Relaxed crystal structures

Na2InCl5 (Cmcm), relaxed in r2SCAN+rVV10:
{"group": "Cmcm", "cell": {"a": 5.311, "b": 13.129, "c": 12.726}, "sites": [["Na", "8f", 0, 0.1533, 0.0711], ["In", "4c", 0, 0.8142, 0.25], ["Cl", "4c", 0, 0.2867, 0.25], ["Cl", "8f", 0, 0.0535, 0.6155], ["Cl", "8f", 0, 0.3149, 0.6037]]}

KNa4Cl5 (R-3m), relaxed in r2SCAN+rVV10:
{"group": "R-3m", "cell": {"a": 4.015, "c": 49.73}, "sites": [["K", "3a", 0, 0, 0], ["Na", "6c", 0, 0, 0.1984], ["Na", "6c", 0, 0, 0.4047], ["Cl", "3b", 0, 0, 0.5], ["Cl", "6c", 0, 0, 0.1031], ["Cl", "6c", 0, 0, 0.2936]]}

Na2Ti3Cl8 (R3m), relaxed in r2SCAN+rVV10:
{"group": "R3m", "cell": {"a": 6.97, "c": 20.19}, "sites": [["Na", "3a", 0, 0, 0], ["Na", "3a", 0, 0, 0.3295], ["Ti", "9b", 0.1437, 0.8563, 0.5047], ["Cl", "3a", 0, 0, 0.5928], ["Cl", "3a", 0, 0, 0.7744], ["Cl", "9b", 0.1656, 0.8344, 0.9057], ["Cl", "9b", 0.1687, 0.8313, 0.0921]]}

NaYCl4 (P-1), relaxed in r2SCAN+rVV10:
{"group": "P-1", "cell": {"a": 6.479, "b": 6.643, "c": 6.908, "alpha": 89.69, "beta": 88.33, "gamma": 80.01}, "sites": [["Na", "2i", 0.2242, 0.1898, 0.0431], ["Y", "2i", 0.2113, 0.7003, 0.4436], ["Cl", "2i", 0.0571, 0.4983, 0.748], ["Cl", "2i", 0.0894, -0.0025, 0.7137], ["Cl", "2i", 0.3957, 0.7824, 0.1251], ["Cl", "2i", 0.4254, 0.3046, 0.3835]]}

K2NaCl3 (P-3m1), relaxed in r2SCAN+rVV10:
{"group": "P-3m1", "cell": {"a": 4.23, "c": 10.531}, "sites": [["K", "2d", "1/3", "2/3", 0.3215], ["Na", "1a", 0, 0, 0], ["Cl", "1b", 0, 0, 0.5], ["Cl", "2d", "1/3", "2/3", 0.8574]]}

K4NaCl5 (R-3m), relaxed in r2SCAN+rVV10:
{"group": "R-3m", "cell": {"a": 4.301, "c": 53.249}, "sites": [["K", "6c", 0, 0, 0.2014], ["K", "6c", 0, 0, 0.3958], ["Na", "3a", 0, 0, 0], ["Cl", "3b", 0, 0, 0.5], ["Cl", "6c", 0, 0, 0.0972], ["Cl", "6c", 0, 0, 0.3056]]}
